Relaxed structures: Fm-3m NaI(100) on P-4m2 CdZnTe2(001) [zincblende (100)]

2 cells of NaI(100) on 2 of CdZnTe2(001), with [010] along [110]; the film is strained by −1.8% and −1.8% in the plane and +1.0% along its normal. The learned potential PET-MAD placed the film on the substrate, for up to three pairs of terminations. DFT then relaxed up to 6 Å on each side of the interface, with the rest of the substrate held and the rest of the film rigid, and the same atoms of each slab alone.

The interface (8 Cd, 12 I, 12 Na, 16 Te and 8 Zn atoms), relaxed in r2SCAN+rVV10:
56
Lattice="4.4305 4.4305 0 -4.4305 4.4305 0 0 0 56" pbc="T T F"
Zn 2.218 2.222 7.111
Te -2.206 4.206 7.112
Te 2.222 4.668 7.115
Cd -4.42 4.427 8.893
Cd 0.008 4.429 8.896
Te 0.008 2.212 10.637
Te -0.007 6.645 10.639
Zn -2.215 2.215 12.088
Zn 2.215 2.215 12.088
Te -2.215 4.431 13.551
Te 2.215 4.431 13.551
Cd 0 0 15.278
Cd 0 4.431 15.278
Te 0 2.215 17.006
Te 0 6.646 17.006
Zn -2.215 2.215 18.468
Zn 2.215 2.215 18.468
Te -2.215 4.431 19.931
Te 2.215 4.431 19.931
Cd 0 0 21.659
Cd 0 4.431 21.659
Te 0 2.215 23.386
Te 0 6.646 23.386
Zn -2.215 2.215 24.849
Zn 2.215 2.215 24.849
Te -2.22 4.424 26.302
Te 2.211 4.436 26.303
Cd -0.006 4.427 28.024
Cd 4.427 4.427 28.024
Te 0.208 2.213 29.758
Te -0.228 6.644 29.756
Zn 2.205 6.629 30.322
I -2.228 4.298 32.797
I 2.202 4.587 32.789
Na 0.154 2.228 32.925
Na -0.181 6.658 32.923
Na -2.23 4.386 36.034
Na 2.201 4.496 36.036
I 0.032 2.226 36.073
I -0.06 6.656 36.072
Na -0.012 2.223 39.282
I -2.227 4.438 39.282
I 2.204 4.438 39.282
Na -0.012 6.654 39.282
I -0.012 2.223 42.505
Na -2.227 4.438 42.505
Na 2.204 4.438 42.505
I -0.012 6.654 42.505
I -2.224 4.438 45.682
I 2.207 4.438 45.682
Na -0.003 2.225 45.753
Na -0.003 6.656 45.753
Na -2.219 4.439 48.797
Na 2.211 4.439 48.797
I -0.005 2.223 48.99
I -0.005 6.653 48.99

The strained slab of Fm-3m NaI(100) alone (12 I and 12 Na atoms), relaxed in r2SCAN+rVV10:
24
Lattice="4.4305 4.4305 0 -4.4305 4.4305 0 0 0 30.24" pbc="T T F"
I -2.219 4.437 7.026
I 2.21 4.435 7.028
Na -0.007 2.224 7.22
Na -0.005 6.652 7.221
Na -2.216 4.439 10.249
I -0.007 2.22 10.329
Na 2.212 4.436 10.261
I -0.006 6.653 10.332
Na -0.01 2.221 13.507
I -2.225 4.436 13.507
I 2.206 4.436 13.507
Na -0.01 6.652 13.507
I -0.01 2.221 16.729
Na -2.225 4.436 16.729
Na 2.206 4.436 16.729
I -0.01 6.652 16.729
I -2.222 4.436 19.906
I 2.208 4.436 19.906
Na -0.001 2.224 19.978
Na -0.001 6.654 19.978
Na -2.217 4.437 23.021
Na 2.213 4.437 23.021
I -0.003 2.221 23.215
I -0.003 6.652 23.215
